Relaxed point defects in B4C (Cm)

Each is one defect in a periodic cell, named by the atoms that it adds and removes. Nearby atoms may have rearranged, and its site needn't be the most stable one. Unless it was free, the lattice is the bulk crystal's, which may come from another functional.

One interstitial Ag atom (AgB96C24, charge +2, atomic moments summing to 0.7 μB), loosely relaxed in r2SCAN:
121
Lattice="-4.8624 0 8.8413 -8.7532 -5.5942 -0.0008 8.7532 -5.5942 0.0008" pbc="T T T"
B 0.883 -9.755 0.512
B 0.887 -7.053 0.512
B -3.498 -6.971 0.508
B 5.171 -6.942 0.507
B -3.581 -4.268 0.504
B 0.902 -4.184 0.515
B 5.258 -4.24 0.509
B 0.904 -1.434 0.516
B -1.984 -9.302 1.323
B -1.984 -7.506 1.322
B -6.34 -6.492 1.331
B 2.372 -6.521 1.33
B -6.381 -4.694 1.327
B 2.413 -4.722 1.331
B -2.094 -3.799 1.253
B -2.095 -1.82 1.256
B -0.559 -10.269 1.412
B -4.931 -7.492 1.422
B 3.761 -7.498 1.411
B -0.558 -6.536 1.415
B -0.583 -4.767 1.375
B -4.991 -3.714 1.413
B 3.823 -3.718 1.425
B -0.581 -0.85 1.379
B 0.95 -9.765 2.266
B -7.7 -7.005 2.295
B -3.416 -6.98 2.254
B 0.951 -7.04 2.265
B 5.258 -6.97 2.262
B -3.494 -4.243 2.259
B 1.053 -4.204 2.298
B 5.338 -4.231 2.254
Ag -0.689 -2.813 2.493
B -2.533 -8.403 2.769
B -6.915 -5.575 2.788
B 1.839 -5.635 2.789
B -4.31 -8.403 2.888
B -8.716 -5.591 2.886
B 0.036 -5.621 2.887
B -4.443 -2.809 2.898
B -2.734 -2.807 2.902
C 1.082 -8.403 3.089
C -3.304 -5.615 3.084
C 5.449 -5.597 3.086
C 1.257 -2.804 3.151
B -0.261 -8.404 3.562
B -4.643 -5.592 3.553
B 4.109 -5.619 3.553
C -1.599 -8.403 4.069
C -5.973 -5.589 4.081
C 2.779 -5.622 4.083
C -1.854 -2.813 4.25
B -6.615 -8.403 4.385
C -4.965 -8.402 4.409
C -9.466 -5.599 4.364
B -2.449 -5.617 4.411
C -0.714 -5.609 4.365
B 6.305 -5.599 4.411
B -6.824 -2.81 4.42
C -5.109 -2.808 4.4
B 0.346 -2.793 4.615
B -1.56 -9.765 4.925
B -1.556 -7.042 4.924
B -5.868 -6.932 4.941
B 2.884 -4.281 4.942
B -5.941 -4.237 4.949
B 2.81 -6.976 4.95
B -1.635 -4.171 4.965
B -1.634 -1.454 4.966
B -8.859 -6.536 5.682
B -0.042 -6.5 5.738
B -8.796 -4.714 5.736
B -0.106 -4.682 5.685
B -4.398 -9.31 5.773
B -7.339 -7.504 5.816
B -4.396 -7.5 5.772
B 1.364 -7.493 5.845
B -7.389 -3.719 5.845
B -4.441 -3.713 5.777
B 1.41 -3.703 5.817
B -4.442 -1.91 5.774
B -2.99 -10.286 5.855
B -2.989 -6.521 5.857
B -3.035 -4.725 5.87
B -3.033 -0.896 5.87
B -5.843 -6.964 6.694
B -1.465 -7.026 6.673
B 2.875 -6.985 6.697
B -10.222 -4.187 6.674
B -5.877 -4.227 6.696
B -1.508 -4.188 6.702
B 2.908 -4.248 6.693
B -1.51 -1.431 6.701
B -4.993 -8.402 7.216
B -9.35 -5.627 7.189
B -0.594 -5.586 7.189
B -4.999 -2.809 7.222
B -6.782 -8.403 7.323
B -11.151 -5.599 7.321
B -2.398 -5.615 7.321
B -6.808 -2.809 7.32
C -1.354 -8.401 7.486
C -5.74 -5.608 7.513
C 3.013 -5.604 7.512
C -1.359 -2.81 7.507
B -2.699 -8.403 7.968
B -7.074 -5.58 8.022
B 1.679 -5.63 8.023
B -2.703 -2.809 7.986
C -4.036 -8.402 8.487
C -8.43 -5.615 8.482
C 0.324 -5.595 8.484
C -4.035 -2.808 8.508
C -7.506 -8.402 8.798
B -0.521 -8.403 8.823
B -13.594 -5.594 8.814
C -11.866 -5.597 8.805
B -4.838 -5.621 8.814
C -3.112 -5.613 8.805
C -7.546 -2.808 8.803
B -0.487 -2.809 8.831

One interstitial Ag atom (AgB252C63, charge +1), relaxed in r2SCAN:
316
Lattice="1.4597 0 13.2627 -10.6987 -8.3913 -4.4219 10.6987 -8.3913 4.4219" pbc="T T T"
B -8.265 -9.094 -3.131
B -8.347 -7.391 -3.057
B -5.305 -9.74 -2.152
B -5.377 -7.012 -2.146
B -4.457 -11.189 -1.637
B -8.907 -8.341 -1.627
B -4.502 -5.592 -1.63
B -6.219 -11.189 -1.523
B -6.296 -5.587 -1.517
C -5.226 -8.383 -1.311
B -6.581 -8.384 -0.853
B -2.228 -5.6 -0.855
B -2.193 -11.188 -0.842
C -7.93 -8.389 -0.356
C -3.531 -11.189 -0.335
C -3.56 -5.594 -0.336
B -0.029 -16.753 -0.007
C -2.642 -13.983 -0.024
B -4.368 -8.387 0.008
C -2.642 -8.395 -0.024
B -0.029 -5.625 -0.008
C -2.652 -2.797 -0.022
B 0.845 -15.309 0.522
B 0.872 -12.618 0.522
B -3.502 -12.548 0.526
B -3.501 -9.829 0.526
B 0.872 -9.759 0.522
B -7.883 -9.748 0.522
B 0.845 -7.069 0.522
B -7.877 -7.029 0.52
B -3.507 -6.953 0.529
B -3.515 -4.234 0.525
B 0.827 -4.201 0.506
B 0.827 -1.394 0.506
B -2.008 -14.875 1.344
B -1.997 -13.081 1.347
B 2.383 -12.087 1.343
B -6.371 -10.287 1.344
B 2.382 -10.29 1.343
B -1.997 -9.296 1.347
B -2.008 -7.503 1.344
B -6.371 -6.497 1.341
B 2.434 -4.893 1.29
B -2.013 -3.699 1.35
B -0.594 -15.841 1.427
B -0.572 -12.096 1.431
B -0.573 -10.281 1.431
B -4.948 -9.303 1.432
B -4.95 -7.485 1.435
B 2.352 -6.595 1.365
B -0.593 -6.537 1.427
B -0.605 -4.711 1.431
B -2.013 -1.896 1.35
B -0.604 -0.884 1.43
Ag 2.395 -2.798 1.762
B 0.909 -15.318 2.281
B -3.435 -12.56 2.275
B 0.944 -12.603 2.271
B 5.325 -12.558 2.273
B -7.805 -9.763 2.277
B -3.434 -9.817 2.275
B 0.943 -9.774 2.271
B 5.325 -9.819 2.273
B 0.909 -7.06 2.281
B -7.807 -7.018 2.27
B -3.437 -6.972 2.277
B 5.322 -6.973 2.276
B -3.451 -4.222 2.273
B 0.834 -4.247 2.325
B 5.394 -4.246 2.269
B 0.835 -1.348 2.326
B -2.563 -13.982 2.793
B 1.821 -11.189 2.789
B -2.563 -8.395 2.793
B 6.197 -8.394 2.792
B 1.792 -5.645 2.795
B -2.597 -2.797 2.792
B 0.023 -11.189 2.897
B -4.357 -8.397 2.904
B 4.402 -8.399 2.905
B -0.014 -5.642 2.916
C 1.063 -13.96 3.111
C -3.304 -11.188 3.102
C 5.451 -11.188 3.1
C -7.677 -8.391 3.1
C 1.063 -8.417 3.111
C -3.31 -5.596 3.102
C 5.472 -5.602 3.111
C 0.937 -2.797 3.235
B -0.278 -13.964 3.589
B -4.645 -11.188 3.58
B 4.106 -11.188 3.574
B -9.021 -8.387 3.573
B -0.278 -8.413 3.589
B 8.471 -8.386 3.567
B -4.653 -5.595 3.575
B 4.118 -5.602 3.569
B -0.397 -2.798 3.662
C -1.618 -13.986 4.083
C -5.984 -11.189 4.086
C 2.768 -11.189 4.08
C -1.618 -8.391 4.083
C 7.139 -8.392 4.086
C -5.99 -5.595 4.081
C 2.769 -5.597 4.066
C -1.724 -2.798 4.122
B 1.945 -13.983 4.421
C 3.678 -13.984 4.394
B -2.431 -11.189 4.419
C -0.696 -11.189 4.385
B 6.313 -11.189 4.421
B -6.809 -8.392 4.421
C -5.078 -8.392 4.396
B 1.946 -8.395 4.421
C 3.678 -8.393 4.394
B -2.448 -5.602 4.429
C -0.719 -5.607 4.403
B 6.33 -5.599 4.431
C 3.693 -2.797 4.399
B 1.915 -2.797 4.482
B -1.556 -12.623 4.939
B 2.818 -12.549 4.943
B -5.934 -9.828 4.947
B -1.556 -9.754 4.939
B 2.818 -9.829 4.944
B 7.184 -9.752 4.947
B -5.938 -6.954 4.944
B -1.569 -7.036 4.95
B 2.821 -6.957 4.942
B 2.816 -4.238 4.944
B 7.192 -7.033 4.951
B -1.589 -4.167 4.963
B -0.039 -12.088 5.749
B -0.039 -10.288 5.749
B -0.053 -15.883 5.762
B 4.324 -13.088 5.761
B 5.738 -12.098 5.85
B -4.424 -9.293 5.765
B 4.324 -9.289 5.761
B -4.43 -7.494 5.763
B 4.327 -7.489 5.763
B -0.053 -6.494 5.762
B -0.06 -4.691 5.768
B 4.328 -3.698 5.766
B -0.06 -0.903 5.768
B 1.374 -14.897 5.85
B 1.378 -13.078 5.851
B -2.995 -12.098 5.853
B -2.995 -10.28 5.854
B 5.738 -10.28 5.85
B -7.38 -9.302 5.857
B 1.378 -9.3 5.851
B -7.378 -7.482 5.853
B 1.374 -7.481 5.85
B -3.01 -6.511 5.861
B 5.749 -6.501 5.857
B -3.018 -4.697 5.869
B 5.75 -4.683 5.854
B 1.372 -3.712 5.879
B 1.371 -1.883 5.879
B -1.467 -12.61 6.682
B 2.893 -12.563 6.692
B -5.861 -9.812 6.699
B -1.467 -9.767 6.682
B 2.893 -9.814 6.692
B 7.248 -9.764 6.695
B -5.862 -6.965 6.693
B -1.483 -7.017 6.694
B 2.891 -6.967 6.692
B 7.262 -7.014 6.699
B -1.495 -4.175 6.702
B 2.894 -4.222 6.698
B 3.766 -13.986 7.209
B -0.588 -11.189 7.195
B -4.986 -8.388 7.21
B 3.766 -8.391 7.209
B -0.613 -5.594 7.214
B 3.768 -2.797 7.217
B 1.972 -13.987 7.321
B -2.37 -11.189 7.306
B 6.321 -11.189 7.32
B -6.788 -8.379 7.321
B 1.972 -8.391 7.321
B 10.685 -8.344 7.338
B -2.411 -5.6 7.333
B 6.341 -5.59 7.326
B 1.975 -2.798 7.339
C -1.322 -13.98 7.506
C -5.71 -11.188 7.535
C 3.028 -11.188 7.515
C -1.323 -8.397 7.506
C 7.389 -8.389 7.523
C -5.733 -5.592 7.52
C 3.022 -5.594 7.522
C -1.359 -2.797 7.522
B 1.686 -11.188 7.989
B -2.669 -8.354 7.953
B 6.045 -8.39 7.997
B 1.678 -5.598 7.995
C 0.349 -11.189 8.493
C -4.001 -8.361 8.47
C 4.708 -8.391 8.503
C 0.339 -5.594 8.5
B -0.471 -13.985 8.834
C 1.257 -13.988 8.813
B -4.787 -11.189 8.828
C -3.066 -11.189 8.787
B 3.889 -11.189 8.841
C 5.618 -11.189 8.818
C -7.532 -8.356 8.804
B -0.471 -8.393 8.834
C 1.257 -8.389 8.813
C 9.98 -8.379 8.825
B -4.862 -5.588 8.84
C -3.13 -5.593 8.821
B 3.89 -5.595 8.843
C 5.62 -5.594 8.818
B -0.487 -2.797 8.84
C 1.248 -2.797 8.822
B 8.25 -8.385 8.85
B -3.88 -12.645 9.313
B -3.881 -9.733 9.313
B 0.392 -15.423 9.362
B 4.76 -12.625 9.366
B 0.403 -12.55 9.356
B 0.403 -9.828 9.356
B 4.76 -9.753 9.366
B 9.109 -9.819 9.384
B -3.988 -7.024 9.365
B 0.392 -6.955 9.362
B 4.761 -7.032 9.366
B 9.129 -6.95 9.371
B -3.987 -4.154 9.366
B 0.385 -4.235 9.364
B 4.764 -4.158 9.369
B 0.385 -1.36 9.364
B 1.901 -14.887 10.182
B 1.905 -13.088 10.18
B -2.417 -12.081 10.174
B 6.268 -12.09 10.189
B -2.417 -10.296 10.174
B 6.267 -10.287 10.19
B -5.264 -10.017 10.193
B 1.905 -9.289 10.179
B 1.9 -7.49 10.182
B -2.479 -6.494 10.186
B 6.269 -6.492 10.185
B -2.48 -4.692 10.186
B 6.274 -4.693 10.187
B 1.892 -3.698 10.187
B 1.891 -1.896 10.187
B -1.053 -14.891 10.267
B -1.028 -13.077 10.266
B 3.32 -12.097 10.273
B 3.319 -10.28 10.274
B -1.028 -9.3 10.265
B 7.681 -9.289 10.291
B -1.053 -7.486 10.267
B 7.688 -7.475 10.283
B -5.433 -6.476 10.278
B 3.32 -6.505 10.275
B 3.318 -4.685 10.279
B -1.06 -3.707 10.272
B -1.06 -1.889 10.272
B 0.459 -15.403 11.108
B 0.472 -12.561 11.106
B 4.833 -12.609 11.115
B 0.473 -9.816 11.106
B 4.832 -9.768 11.116
B 9.203 -9.811 11.124
B 0.459 -6.974 11.108
B 4.837 -7.021 11.115
B 9.216 -6.969 11.116
B 0.453 -4.222 11.113
B 4.837 -4.174 11.121
B 0.452 -1.372 11.113
B 1.337 -13.981 11.624
B 5.708 -11.189 11.634
B 1.337 -8.396 11.624
B 10.085 -8.392 11.636
B 5.713 -5.598 11.632
B 1.317 -2.797 11.624
B -0.457 -13.982 11.741
B 3.912 -11.189 11.745
B -0.458 -8.396 11.741
B 3.911 -5.608 11.743
B -0.472 -2.798 11.745
B 8.287 -8.387 11.755
C 0.603 -11.188 11.931
C 4.965 -8.393 11.942
C 0.575 -5.602 11.933
B 3.614 -2.797 12.336
B 3.62 -13.97 12.411
B 7.997 -11.188 12.418
B 3.62 -8.406 12.411
B 8.03 -5.632 12.375
C 2.279 -13.969 12.914
C 6.659 -11.189 12.923
C 2.279 -8.408 12.913
C 11.037 -8.393 12.922
C 6.698 -5.626 12.891
C 2.279 -2.797 12.904
C 3.193 -11.189 13.238
C 7.569 -8.393 13.243
C 3.167 -5.63 13.226
B 1.459 -11.189 13.26
B 5.837 -8.399 13.262
B 6.712 -9.832 13.787
B 6.71 -6.962 13.787
B 8.219 -9.294 14.608
B 8.219 -7.491 14.608
B 5.435 -3.97 14.613
B 5.27 -13.065 14.695
B 5.27 -9.312 14.695
B 5.265 -7.511 14.7
C 11.274 -8.383 16.355

One interstitial Cu atom (B96C24Cu, charge +3), loosely relaxed in r2SCAN:
121
Lattice="-4.8624 0 8.8413 -8.7532 -5.5942 -0.0008 8.7532 -5.5942 0.0008" pbc="T T T"
B 0.876 -9.762 0.515
B -3.504 -6.968 0.513
B 0.881 -7.047 0.513
B 5.2 -6.949 0.519
B -3.551 -4.26 0.516
B 0.896 -4.175 0.506
B 5.251 -4.242 0.513
B 0.901 -1.441 0.506
B -1.994 -9.304 1.333
B -1.993 -7.505 1.329
B -6.355 -6.506 1.339
B 2.381 -6.51 1.342
B -6.373 -4.703 1.34
B 2.396 -4.705 1.339
B -2.048 -3.773 1.294
B -2.049 -1.842 1.297
B -0.568 -10.277 1.427
B -4.942 -7.493 1.421
B 3.793 -7.493 1.436
B -0.567 -6.528 1.428
B -0.573 -4.735 1.403
B -4.96 -3.715 1.437
B 3.811 -3.716 1.424
B -0.568 -0.887 1.406
B 0.95 -9.765 2.266
B -7.758 -7.01 2.296
B -3.427 -6.981 2.258
B 0.951 -7.041 2.264
B 5.301 -6.969 2.28
B -3.451 -4.24 2.278
B 0.989 -4.198 2.301
B 5.326 -4.229 2.258
Cu -0.642 -2.817 2.384
B -2.548 -8.402 2.778
B -6.926 -5.582 2.794
B 1.825 -5.628 2.794
B -4.337 -8.402 2.886
B -8.719 -5.579 2.9
B 0.033 -5.633 2.903
B -4.384 -2.809 2.918
B -2.603 -2.805 2.863
C 1.081 -8.403 3.091
C -3.304 -5.616 3.087
C 5.448 -5.596 3.091
C 1.079 -2.802 3.135
B -0.264 -8.402 3.562
B -4.647 -5.604 3.561
B 4.104 -5.605 3.561
C -1.604 -8.402 4.07
C -5.983 -5.596 4.079
C 2.767 -5.613 4.079
C -1.568 -2.815 4.15
B -6.742 -8.403 4.404
C -5.038 -8.4 4.383
C -9.462 -5.576 4.369
B -2.444 -5.625 4.401
C -0.709 -5.629 4.373
B 6.31 -5.589 4.401
B -6.812 -2.81 4.413
C -5.086 -2.808 4.399
B 0.131 -2.773 4.619
B -1.563 -9.754 4.932
B -1.559 -7.05 4.931
B 2.816 -6.971 4.944
B -5.921 -6.944 4.928
B 2.828 -4.268 4.929
B -5.934 -4.24 4.944
B -1.567 -4.203 4.934
B -1.564 -1.421 4.933
B -4.432 -9.312 5.75
B -8.844 -6.51 5.715
B -0.038 -6.515 5.749
B -8.791 -4.7 5.743
B -0.09 -4.709 5.719
B -3.003 -10.293 5.841
B -7.376 -7.505 5.82
B -4.43 -7.497 5.751
B 1.375 -7.495 5.844
B -3.002 -6.514 5.845
B -3.018 -4.697 5.845
B -7.378 -3.714 5.846
B -4.432 -3.71 5.768
B 1.37 -3.703 5.821
B -4.433 -1.911 5.764
B -3.015 -0.924 5.846
B -1.477 -9.778 6.686
B -5.859 -6.965 6.693
B -1.472 -7.027 6.684
B 2.886 -6.981 6.692
B -5.867 -4.228 6.692
B -1.498 -4.187 6.696
B 2.891 -4.244 6.692
B -1.501 -1.431 6.696
B -5.01 -8.402 7.209
B -9.357 -5.614 7.207
B -0.602 -5.599 7.204
B -4.988 -2.807 7.214
B -6.801 -8.403 7.325
B -11.156 -5.608 7.318
B -2.404 -5.603 7.317
B -6.79 -2.808 7.32
C -1.358 -8.397 7.51
C -5.738 -5.606 7.511
C 3.015 -5.603 7.511
C -1.349 -2.809 7.496
B -2.707 -8.406 7.984
B -7.075 -5.587 8.009
B 1.678 -5.621 8.008
B -2.694 -2.809 7.978
C -4.052 -8.405 8.484
C -8.422 -5.608 8.494
C 0.331 -5.601 8.495
C -4.028 -2.807 8.5
C -7.515 -8.401 8.804
C -11.874 -5.605 8.807
B -4.847 -5.611 8.818
C -3.12 -5.604 8.806
B -9.251 -2.807 8.834
C -7.523 -2.809 8.808
B -0.491 -2.808 8.83
B -4.848 -0.009 8.818

One interstitial Cu atom (B96C24Cu, charge -1), loosely relaxed in r2SCAN:
121
Lattice="-4.8624 0 8.8413 -8.7532 -5.5942 -0.0008 8.7532 -5.5942 0.0008" pbc="T T T"
B -4.402 -8.387 0.045
C -2.657 -8.388 0.015
B 0.009 -5.59 0.022
B 4.325 -8.336 0.088
B 0.85 -9.768 0.541
B 5.236 -4.195 0.54
B 0.867 -1.427 0.544
B -3.523 -6.998 0.565
B 0.878 -7.028 0.553
B 5.132 -6.84 0.553
B -3.545 -4.367 0.631
B 0.859 -4.156 0.554
B -1.956 -1.965 1.296
B -2.007 -9.292 1.369
B -2.002 -7.497 1.376
B -6.377 -6.495 1.373
B 2.379 -6.493 1.386
B -6.389 -4.701 1.361
B 2.376 -4.69 1.367
B -2.03 -3.882 1.375
B -0.59 -10.287 1.45
B -4.96 -7.49 1.484
B 3.788 -7.494 1.499
B -0.56 -6.515 1.467
B -0.557 -4.728 1.496
B -4.955 -3.733 1.478
B 3.797 -3.7 1.476
B -0.574 -0.911 1.477
B 0.933 -9.771 2.284
B -3.441 -6.988 2.314
B 0.949 -7.015 2.297
B -3.465 -4.277 2.339
B 0.949 -4.168 2.305
B 5.32 -4.22 2.296
B -3.41 -1.387 2.268
B 0.946 -1.42 2.295
B -2.525 -2.85 2.741
B -2.56 -8.396 2.822
B -6.941 -5.589 2.814
B 1.826 -5.583 2.815
B -8.73 -5.593 2.917
B 0.042 -5.604 2.945
B -4.326 -2.817 2.916
B -4.36 -8.397 2.955
C 1.086 -8.394 3.099
C 5.477 -5.611 3.105
C 1.089 -2.79 3.129
C -3.307 -5.645 3.168
B 4.131 -5.554 3.547
B -0.256 -8.389 3.582
B -4.649 -5.605 3.609
B -0.26 -2.804 3.578
C -1.592 -8.387 4.105
C -5.993 -5.59 4.1
C 2.802 -5.544 4.072
C -1.602 -2.803 4.068
C -5.081 -8.372 4.449
B 1.989 -8.367 4.389
B -11.18 -5.596 4.422
C -9.454 -5.601 4.397
C -0.689 -5.588 4.425
C -5.03 -2.796 4.38
B -6.807 -8.375 4.464
B -2.418 -5.604 4.455
B 2.891 -6.924 4.888
B -1.547 -1.442 4.937
B -1.571 -9.751 4.957
B -1.541 -7.028 4.979
B -5.948 -6.93 5.002
B -5.894 -4.234 4.955
B -1.55 -4.155 4.956
B 2.812 -4.216 4.991
B -8.802 -4.722 5.723
B -4.37 -1.895 5.718
B -4.455 -9.279 5.816
B -4.447 -7.462 5.828
B 1.457 -7.417 5.773
B -8.803 -6.508 5.782
B -0.019 -6.469 5.789
B -0.042 -4.678 5.791
B -7.319 -3.68 5.769
B -4.391 -3.7 5.767
B -2.982 -0.911 5.838
B -3.028 -10.284 5.856
B -7.384 -7.47 5.892
B -2.998 -6.492 5.889
B -2.983 -4.683 5.865
B 1.371 -3.69 5.891
B 3.009 -6.885 6.602
B -1.537 -9.784 6.695
B -1.481 -6.987 6.717
B -5.816 -4.198 6.717
B -1.482 -4.163 6.711
B -1.495 -1.437 6.695
B -5.917 -6.911 6.78
B 2.851 -4.225 6.76
B -9.379 -5.64 7.233
B -4.922 -2.764 7.178
B -6.639 -2.628 7.242
B -5.019 -8.372 7.252
B -11.18 -5.606 7.327
B -2.399 -5.582 7.344
B -0.592 -5.565 7.254
B -6.808 -8.378 7.367
C -1.41 -8.361 7.534
C 2.947 -5.604 7.534
Cu -8.303 -3.663 7.499
C -1.362 -2.793 7.542
C -5.822 -5.529 7.618
B -2.735 -8.393 8.035
B -2.696 -2.799 8.037
B 1.608 -6.072 8.136
B -7.101 -5.239 8.4
C -4.064 -8.393 8.543
C -4.038 -2.79 8.524
C -8.499 -5.692 8.563
C 0.276 -5.494 8.571
C -7.263 -2.016 8.573
C -11.899 -5.599 8.828
C -3.126 -5.592 8.839
B 3.847 -5.607 8.84

One interstitial Cu atom (B96C24Cu, charge -3), loosely relaxed in r2SCAN:
121
Lattice="-4.8624 0 8.8413 -8.7532 -5.5942 -0.0008 8.7532 -5.5942 0.0008" pbc="T T T"
C -2.649 -8.406 0.013
C -7.044 -5.607 0.002
B -0.011 -5.592 0.029
B 8.721 -5.608 0.009
B 4.363 -2.808 0.039
B 4.006 -8.45 0.109
B 5.108 -6.976 0.436
B 5.222 -4.236 0.536
B 0.826 -9.771 0.57
B -3.52 -7 0.551
B 0.874 -7.044 0.558
B -3.624 -4.334 0.571
B 0.852 -4.163 0.55
B 0.879 -1.429 0.555
B -1.892 -2.017 1.324
B -2.016 -9.317 1.37
B -2.002 -7.514 1.372
B -6.369 -6.502 1.39
B 2.375 -6.473 1.388
B -6.418 -4.729 1.408
B 2.365 -4.687 1.363
B -2.045 -3.878 1.368
B -0.598 -10.32 1.47
B -4.951 -7.5 1.48
B 3.784 -7.465 1.483
B -0.559 -6.528 1.472
B -0.578 -4.74 1.507
B -5.056 -3.759 1.496
B 3.793 -3.707 1.471
B -0.551 -0.957 1.535
B -3.416 -1.412 2.221
B 0.921 -9.785 2.31
B -7.78 -7.023 2.312
B -3.437 -6.999 2.304
B 0.953 -7.016 2.302
B -3.464 -4.279 2.307
B 0.939 -4.164 2.302
B 5.31 -4.239 2.293
B -2.585 -2.845 2.747
B -2.567 -8.412 2.816
B -6.94 -5.605 2.839
B 1.82 -5.576 2.817
B -4.362 -8.402 2.949
B -8.715 -5.607 2.944
B 0.043 -5.603 2.941
B -4.378 -2.848 2.893
C 1.081 -8.395 3.118
C -3.303 -5.653 3.146
C 5.483 -5.636 3.09
C 1.084 -2.797 3.136
B -0.321 -2.737 3.412
B 4.136 -5.587 3.524
B -0.262 -8.391 3.591
B -4.642 -5.576 3.594
C -1.619 -2.802 4.047
C -1.6 -8.394 4.099
C -5.979 -5.583 4.117
C 2.81 -5.539 4.067
C -5.082 -8.363 4.445
B 1.979 -8.368 4.415
C -9.446 -5.616 4.407
B -2.414 -5.597 4.434
C -0.683 -5.576 4.41
C -5.042 -2.804 4.376
B -2.423 -0.016 4.411
B -6.82 -8.375 4.469
B 2.887 -6.923 4.89
B -1.539 -4.143 4.929
B -1.548 -1.451 4.928
B -1.562 -9.768 4.952
B -1.538 -7.016 4.957
B -5.94 -6.928 5.01
B -5.907 -4.229 4.977
B 2.829 -4.203 4.987
B -4.363 -1.895 5.705
B -3.028 -10.298 5.838
B -4.431 -9.26 5.809
B -4.434 -7.446 5.836
B 1.458 -7.417 5.799
B -8.799 -6.506 5.785
B -0.02 -6.46 5.775
B -8.801 -4.721 5.767
B -2.976 -4.674 5.842
B -0.034 -4.671 5.777
B -7.331 -3.687 5.804
B -4.386 -3.694 5.758
B -2.98 -0.917 5.824
B -7.378 -7.47 5.898
B -2.995 -6.474 5.87
B 1.387 -3.687 5.893
B 3.03 -6.862 6.601
B -1.545 -9.796 6.677
B -1.489 -6.983 6.679
B -5.81 -4.179 6.734
B -1.48 -4.165 6.693
B -1.495 -1.437 6.689
B -5.86 -9.793 6.751
B -5.916 -6.898 6.797
B -9.38 -5.642 7.235
B -0.584 -5.568 7.233
B -4.887 -2.756 7.168
B -4.96 -8.357 7.269
B -11.184 -5.606 7.323
B -2.399 -5.586 7.325
B -6.572 -2.579 7.316
B -6.78 -8.378 7.37
C -1.472 -8.369 7.389
C 2.995 -5.561 7.517
Cu -8.316 -3.356 7.54
C -1.352 -2.8 7.534
C -5.853 -5.502 7.638
B -2.679 -2.805 8.037
B 1.69 -6.036 8.172
B -2.561 -8.476 8.313
B -7.159 -5.118 8.405
C 0.286 -5.533 8.545
C -4.016 -2.792 8.528
C -4.015 -8.411 8.571
C -8.525 -5.699 8.559
C -7.103 -1.91 8.626
C -3.136 -5.595 8.833

One interstitial Cu atom (B96C24Cu, charge -2, atomic moments summing to 0.6 μB), loosely relaxed in r2SCAN:
121
Lattice="-4.8624 0 8.8413 -8.7532 -5.5942 -0.0008 8.7532 -5.5942 0.0008" pbc="T T T"
C -2.655 -8.401 0.014
B -0.006 -5.589 0.025
B 8.718 -5.604 0.001
B 4.357 -2.808 0.043
B 4.122 -8.414 0.112
B 5.118 -6.941 0.488
B 5.229 -4.227 0.538
B 0.867 -1.428 0.548
B 0.836 -9.771 0.562
B -3.526 -7.003 0.557
B 0.871 -7.032 0.56
B -3.596 -4.343 0.591
B 0.853 -4.158 0.552
B -1.935 -1.989 1.305
B -2.013 -9.304 1.368
B -2.006 -7.506 1.373
B -6.38 -6.504 1.384
B 2.372 -6.481 1.39
B -6.409 -4.722 1.394
B 2.367 -4.688 1.366
B -2.039 -3.868 1.364
B -0.597 -10.302 1.461
B -4.959 -7.501 1.483
B 3.772 -7.487 1.492
B -0.565 -6.519 1.471
B -0.572 -4.731 1.5
B -5.021 -3.752 1.497
B 3.795 -3.709 1.474
B -0.572 -0.926 1.498
B -3.415 -1.4 2.237
B 0.922 -9.781 2.302
B -3.442 -6.995 2.307
B 0.947 -7.014 2.302
B -3.466 -4.279 2.313
B 0.94 -4.167 2.304
B 5.315 -4.232 2.295
B 0.946 -1.427 2.304
B -2.559 -2.851 2.743
B -2.564 -8.404 2.818
B -6.948 -5.602 2.83
B 1.82 -5.578 2.817
B -8.728 -5.603 2.931
B 0.04 -5.603 2.943
B -4.354 -2.835 2.905
B -4.36 -8.4 2.952
C 1.083 -8.395 3.11
C 5.481 -5.628 3.095
C 1.084 -2.794 3.137
C -3.308 -5.647 3.154
B 4.134 -5.569 3.531
B -0.278 -2.796 3.547
B -0.26 -8.391 3.588
B -4.649 -5.593 3.598
C -1.597 -8.392 4.103
C -5.989 -5.587 4.109
C 2.808 -5.538 4.067
C -1.615 -2.804 4.059
C -5.078 -8.366 4.447
B 1.985 -8.365 4.402
C -9.45 -5.608 4.403
B -2.418 -5.6 4.442
C -0.687 -5.583 4.418
C -5.033 -2.802 4.377
B -2.424 -0.011 4.416
B -6.806 -8.373 4.468
B 2.895 -6.922 4.884
B -1.545 -4.153 4.947
B -1.546 -1.446 4.935
B -1.565 -9.761 4.955
B -1.54 -7.023 4.968
B -5.941 -6.927 5.007
B -5.9 -4.23 4.965
B 2.825 -4.207 4.988
B -4.361 -1.896 5.707
B -3.026 -10.292 5.846
B -4.438 -9.266 5.81
B -4.437 -7.451 5.832
B 1.463 -7.412 5.784
B -8.798 -6.507 5.784
B -0.017 -6.465 5.781
B -8.799 -4.72 5.752
B -0.035 -4.675 5.785
B -7.322 -3.677 5.791
B -4.385 -3.698 5.759
B -2.978 -0.913 5.831
B -7.378 -7.469 5.896
B -2.995 -6.481 5.879
B -2.978 -4.679 5.854
B 1.382 -3.687 5.893
B 3.029 -6.867 6.594
B -1.54 -9.795 6.684
B -1.483 -6.985 6.696
B -5.808 -4.185 6.722
B -1.479 -4.167 6.705
B -1.493 -1.437 6.693
B -5.872 -9.799 6.751
B -5.915 -6.901 6.79
B -9.374 -5.639 7.236
B -0.581 -5.571 7.245
B -4.897 -2.758 7.167
B -4.986 -8.36 7.26
B -11.18 -5.607 7.327
B -2.398 -5.585 7.335
B -6.596 -2.601 7.271
B -6.791 -8.377 7.369
C -1.448 -8.372 7.446
C 2.988 -5.571 7.513
Cu -8.31 -3.486 7.526
C -1.357 -2.798 7.538
C -5.842 -5.509 7.627
B -2.686 -2.801 8.038
B -2.656 -8.431 8.178
B 1.678 -6.044 8.152
B -7.139 -5.161 8.395
C -4.027 -2.79 8.525
C -4.045 -8.401 8.566
C -8.514 -5.7 8.565
C 0.292 -5.532 8.557
C -7.124 -1.937 8.589
C -11.901 -5.602 8.839
C -3.134 -5.593 8.837
